Relaxed surfaces of AuLaO2 (R-3m)

Miller indices refer to the conventional cell with roughly a = 3.9 Å, c = 18.1 Å. A slab's termination, or an adsorbate's site, needn't be the most stable one. Unless it was free, the lattice is the bulk crystal's, which may come from another functional.

A (01-12) slab with H2O added as an adsorbate (6 Au, 2 H, 6 La and 13 O atoms), relaxed in r2SCAN with the first 8 atoms held:
27
Lattice="3.8817 6.353 0 -3.8817 6.353 0 0 0 23.343" pbc="T T F"
O -0.006 2.047 6.749
O 0 8.413 6.771
La 1.938 7.266 7.347
Au -0.006 3.93 7.403
La -1.942 7.279 7.355
Au 0.002 10.295 7.425
O -0.007 5.848 7.981
O 0.002 12.214 8.008
O -1.926 7.295 9.713
O 1.922 7.264 9.696
La 0 5.916 10.399
Au 1.918 9.13 10.412
La -0.004 12.337 10.426
Au -1.923 9.159 10.459
O -1.961 4.643 11.125
O 1.956 4.679 11.18
O -0.062 6.133 12.81
O 0.06 12.502 12.845
Au 0.075 1.716 13.415
Au -0.081 8.053 13.386
La -1.945 4.688 13.471
La 1.939 4.774 13.574
O 0.014 3.584 14.091
O -0.02 9.922 14.065
H 1.167 7.198 15.268
H 2.684 7.202 15.286
O 1.924 6.637 15.521

A (01-12) slab with NH3 added as an adsorbate (6 Au, 3 H, 6 La, 1 N and 12 O atoms), relaxed in r2SCAN with the first 8 atoms held:
28
Lattice="3.8817 6.353 0 -3.8817 6.353 0 0 0 23.343" pbc="T T F"
O -0.006 2.047 6.749
O 0 8.413 6.771
La 1.938 7.266 7.347
Au -0.006 3.93 7.403
La -1.942 7.279 7.355
Au 0.002 10.295 7.425
O -0.007 5.848 7.981
O 0.002 12.214 8.008
O -1.927 7.278 9.7
O 1.924 7.299 9.702
La -0.004 5.942 10.405
Au -1.924 9.146 10.402
Au 1.922 9.169 10.43
La 0.002 12.358 10.431
O 1.957 4.659 11.107
O -1.958 4.686 11.151
O 0.048 6.098 12.828
O -0.05 12.466 12.859
Au -0.051 1.678 13.445
Au 0.052 8.017 13.417
La 1.942 4.64 13.451
La -1.942 4.716 13.554
O -0.005 3.548 14.134
O 0.008 9.887 14.109
H -1.141 7.045 15.596
H -2.755 7.022 15.662
N -1.934 6.429 15.766
H -1.889 6.123 16.731

A (01-12) slab (6 Au, 6 La and 12 O atoms), relaxed in r2SCAN with the first 8 atoms held:
24
Lattice="3.8817 6.353 0 -3.8817 6.353 0 0 0 23.343" pbc="T T F"
O -0.006 2.047 6.749
O 0 8.413 6.771
La 1.938 7.266 7.347
Au -0.006 3.93 7.403
La -1.942 7.279 7.355
Au 0.002 10.295 7.425
O -0.007 5.848 7.981
O 0.002 12.214 8.008
O -1.924 7.28 9.704
O 1.921 7.287 9.699
La -0.002 5.938 10.405
Au -1.92 9.149 10.414
Au 1.917 9.154 10.421
La -0.002 12.367 10.436
O -1.962 4.67 11.14
O 1.96 4.664 11.126
O 0.014 6.081 12.827
O -0.016 12.451 12.865
Au -0.016 1.663 13.436
Au 0.013 7.999 13.403
La -1.943 4.691 13.494
La 1.941 4.655 13.478
O -0.015 3.546 14.086
O 0.014 9.882 14.056
